Relaxed structures: Fm-3m Pt(111) on Cmcm ZrSi2(021)

9 cells of Pt(111) on 2 of ZrSi2(021), with [2-31] along [100]; the film is strained by +2.1% and −1.2% in the plane and −0.4% along its normal. The learned potential PET-MAD placed the film on the substrate, for up to three pairs of terminations. DFT then relaxed up to 6 Å on each side of the interface, with the rest of the substrate held and the rest of the film rigid, and the same atoms of each slab alone.

The strained slab of Fm-3m Pt(111) alone (Pt54), relaxed in r2SCAN+rVV10:
54
Lattice="-7.3641 0 0 1.841 -8.2624 0 0 0 25.6" pbc="T T F"
Pt -1.937 -8.2 7.195
Pt -4.597 -7.282 7.194
Pt 0.108 -6.363 7.194
Pt -2.552 -5.445 7.194
Pt -5.21 -4.528 7.195
Pt -0.506 -3.61 7.195
Pt -3.165 -2.692 7.194
Pt -5.825 -1.772 7.194
Pt -1.12 -0.855 7.194
Pt -0.357 -7.914 9.465
Pt -3.016 -6.995 9.465
Pt -5.675 -6.077 9.465
Pt -0.97 -5.16 9.465
Pt -3.629 -4.241 9.465
Pt -6.289 -3.323 9.465
Pt -1.584 -2.405 9.465
Pt -4.243 -1.488 9.465
Pt -6.902 -0.569 9.465
Pt 1.222 -7.625 11.689
Pt -1.437 -6.707 11.689
Pt -4.097 -5.79 11.689
Pt 0.608 -4.872 11.689
Pt -2.051 -3.953 11.689
Pt -4.71 -3.035 11.689
Pt -0.005 -2.117 11.689
Pt -2.665 -1.199 11.689
Pt -5.324 -0.281 11.689
Pt -4.578 -7.35 13.918
Pt 0.127 -6.432 13.918
Pt -2.533 -5.514 13.918
Pt -5.192 -4.596 13.918
Pt -0.487 -3.678 13.918
Pt -3.146 -2.76 13.918
Pt -5.806 -1.841 13.918
Pt -1.101 -0.923 13.918
Pt -3.76 -0.005 13.918
Pt -0.345 -7.971 16.155
Pt -3.004 -7.053 16.155
Pt -5.663 -6.134 16.155
Pt -0.958 -5.216 16.155
Pt -3.617 -4.298 16.155
Pt -6.277 -3.38 16.155
Pt -1.572 -2.462 16.155
Pt -4.231 -1.544 16.155
Pt -6.89 -0.626 16.155
Pt 1.227 -7.673 18.432
Pt -1.432 -6.755 18.432
Pt -4.091 -5.837 18.432
Pt 0.614 -4.919 18.432
Pt -2.046 -4.001 18.432
Pt -4.705 -3.083 18.432
Pt 0 -2.164 18.432
Pt -2.659 -1.246 18.432
Pt -5.319 -0.328 18.432
